Relaxed structures: P63/mmc Ru(0001) on P63/mmc Zr(0001)

4 cells of Ru(0001) on 3 of Zr(0001), with [2-1-10] along [1-100]; the film is strained by +3.8% and +3.8% in the plane and −1.8% along its normal. The learned potential PET-MAD placed the film on the substrate, for up to three pairs of terminations. DFT then relaxed up to 6 Å on each side of the interface, with the rest of the substrate held and the rest of the film rigid, and the same atoms of each slab alone.

The interface (Ru24Zr15), relaxed in r2SCAN+rVV10:
39
Lattice="0 5.6055 0 -4.8545 -2.8027 0 0 0 35.84" pbc="T T F"
Zr -3.248 -1.869 6.538
Zr -1.63 0.934 6.538
Zr -0.012 3.737 6.538
Zr -4.854 -0.936 8.964
Zr -3.236 1.866 8.964
Zr -1.617 4.669 8.964
Zr -3.236 -1.868 11.572
Zr -1.618 0.934 11.572
Zr 0 3.737 11.572
Zr -3.244 1.861 14.129
Zr -0.002 1.862 14.131
Zr -1.616 4.671 14.13
Zr -1.633 0.972 16.706
Zr -3.196 3.721 16.703
Zr -0.031 3.694 16.707
Ru -4.184 -1.335 18.949
Ru -1.582 -0.174 18.944
Ru -3.907 1.494 18.946
Ru -1.611 2.797 18.963
Ru -2.459 -1.4 21.041
Ru -4.825 0.048 21.041
Ru -2.385 1.367 21.042
Ru -4.839 2.809 21.043
Ru -4.042 -1.402 23.104
Ru -1.601 -0.01 23.101
Ru -4.029 1.413 23.101
Ru -1.607 2.803 23.09
Ru -4.837 -2.793 25.189
Ru -2.41 -1.391 25.189
Ru -4.837 0.01 25.189
Ru -2.41 1.411 25.189
Ru -4.026 -1.393 27.3
Ru -1.599 0.008 27.3
Ru -4.026 1.409 27.3
Ru -1.599 2.811 27.3
Ru -4.837 0.008 29.306
Ru -2.41 1.41 29.306
Ru -4.837 2.811 29.306
Ru -2.41 4.212 29.306

The strained slab of P63/mmc Ru(0001) alone (Ru24), relaxed in r2SCAN+rVV10:
24
Lattice="0 5.6055 0 -4.8545 -2.8027 0 0 0 24" pbc="T T F"
Ru -4.037 -1.414 6.871
Ru -1.609 -0.013 6.871
Ru -4.037 1.388 6.871
Ru -1.609 2.79 6.871
Ru -4.841 -0.005 8.854
Ru -2.414 1.397 8.854
Ru -4.841 2.798 8.854
Ru -2.414 4.199 8.854
Ru -4.037 -1.415 10.947
Ru -1.609 -0.013 10.947
Ru -4.037 1.388 10.947
Ru -1.609 2.79 10.947
Ru -4.84 -0.003 13.036
Ru -2.413 1.399 13.036
Ru -4.84 2.8 13.036
Ru -2.413 4.201 13.036
Ru -4.029 -1.406 15.147
Ru -1.602 -0.005 15.147
Ru -4.029 1.397 15.147
Ru -1.602 2.798 15.147
Ru -4.84 -0.005 17.153
Ru -2.413 1.397 17.153
Ru -4.84 2.798 17.153
Ru -2.413 4.2 17.153
